Relaxed structures from a DFT study of the reaction Ir(C2H4)* → Ir* + C2H4* on Ir(111) precovered with 9.7 Zn per nm²

They can include metastable forms and reference structures, such as a clean host or a free molecule. Learned potentials proposed many of the starting structures, and made any amorphous part.

A slab (Ir96Zn10), relaxed in rev-vdW-DF2 with the first 64 atoms held:
106
Lattice="10.9144 0 0 -5.4572 9.4522 0 0 0 30" pbc="T T F"
Ir 1.364 0.788 6
Ir 4.093 0.788 6
Ir 6.822 0.788 6
Ir 9.55 0.788 6
Ir 0 3.151 6
Ir 2.729 3.151 6
Ir 5.457 3.151 6
Ir 8.186 3.151 6
Ir -1.364 5.514 6
Ir 1.364 5.514 6
Ir 4.093 5.514 6
Ir 6.822 5.514 6
Ir -2.729 7.877 6
Ir 0 7.877 6
Ir 2.729 7.877 6
Ir 5.457 7.877 6
Ir 0 0 8.228
Ir 2.729 0 8.228
Ir 5.457 0 8.228
Ir 8.186 0 8.228
Ir -1.364 2.363 8.228
Ir 1.364 2.363 8.228
Ir 4.093 2.363 8.228
Ir 6.822 2.363 8.228
Ir -2.729 4.726 8.228
Ir 0 4.726 8.228
Ir 2.729 4.726 8.228
Ir 5.457 4.726 8.228
Ir -4.093 7.089 8.228
Ir -1.364 7.089 8.228
Ir 1.364 7.089 8.228
Ir 4.093 7.089 8.228
Ir 0 1.575 10.456
Ir 2.729 1.575 10.456
Ir 5.457 1.575 10.456
Ir 8.186 1.575 10.456
Ir -1.364 3.938 10.456
Ir 1.364 3.938 10.456
Ir 4.093 3.938 10.456
Ir 6.822 3.938 10.456
Ir -2.729 6.301 10.456
Ir 0 6.301 10.456
Ir 2.729 6.301 10.456
Ir 5.457 6.301 10.456
Ir -4.093 8.665 10.456
Ir -1.364 8.665 10.456
Ir 1.364 8.665 10.456
Ir 4.093 8.665 10.456
Ir 1.364 0.788 12.684
Ir 4.093 0.788 12.684
Ir 6.822 0.788 12.684
Ir 9.55 0.788 12.684
Ir 0 3.151 12.684
Ir 2.729 3.151 12.684
Ir 5.457 3.151 12.684
Ir 8.186 3.151 12.684
Ir -1.364 5.514 12.684
Ir 1.364 5.514 12.684
Ir 4.093 5.514 12.684
Ir 6.822 5.514 12.684
Ir -2.729 7.877 12.684
Ir 0 7.877 12.684
Ir 2.729 7.877 12.684
Ir 5.457 7.877 12.684
Ir -1.358 2.36 14.907
Ir 1.376 2.359 14.907
Ir 4.099 2.355 14.904
Ir 6.832 2.356 14.902
Ir -2.715 4.728 14.894
Ir 0.009 4.717 14.922
Ir 2.733 4.723 14.892
Ir 5.467 4.724 14.904
Ir -4.083 7.082 14.908
Ir -1.36 7.086 14.922
Ir 1.376 7.086 14.922
Ir 4.102 7.081 14.906
Ir -5.448 9.447 14.873
Ir -2.718 9.447 14.908
Ir 0.006 9.439 14.894
Ir 2.734 9.448 14.907
Ir 0.008 1.557 17.078
Ir 5.466 1.587 17.073
Ir -1.39 3.935 17.128
Ir 1.411 3.931 17.127
Ir 4.117 3.924 17.07
Ir 6.816 3.925 17.072
Ir -2.733 6.264 17.129
Ir 0.015 6.293 17.146
Ir 2.758 6.264 17.126
Ir -4.096 8.667 17.076
Ir -1.335 8.686 17.129
Ir 1.356 8.688 17.129
Ir 4.113 8.665 17.077
Ir 2.774 1.588 17.156
Ir 8.159 1.591 17.153
Ir 5.469 6.256 17.157
Zn 2.779 0.007 19.231
Zn 8.16 0.014 19.23
Zn 1.412 2.378 19.232
Zn 9.523 2.382 19.229
Zn 0.016 4.683 19.24
Zn 4.102 7.041 19.232
Zn 6.841 7.041 19.23
Zn -1.375 7.095 19.237
Zn 1.409 7.095 19.24
Zn -5.444 9.443 19.267
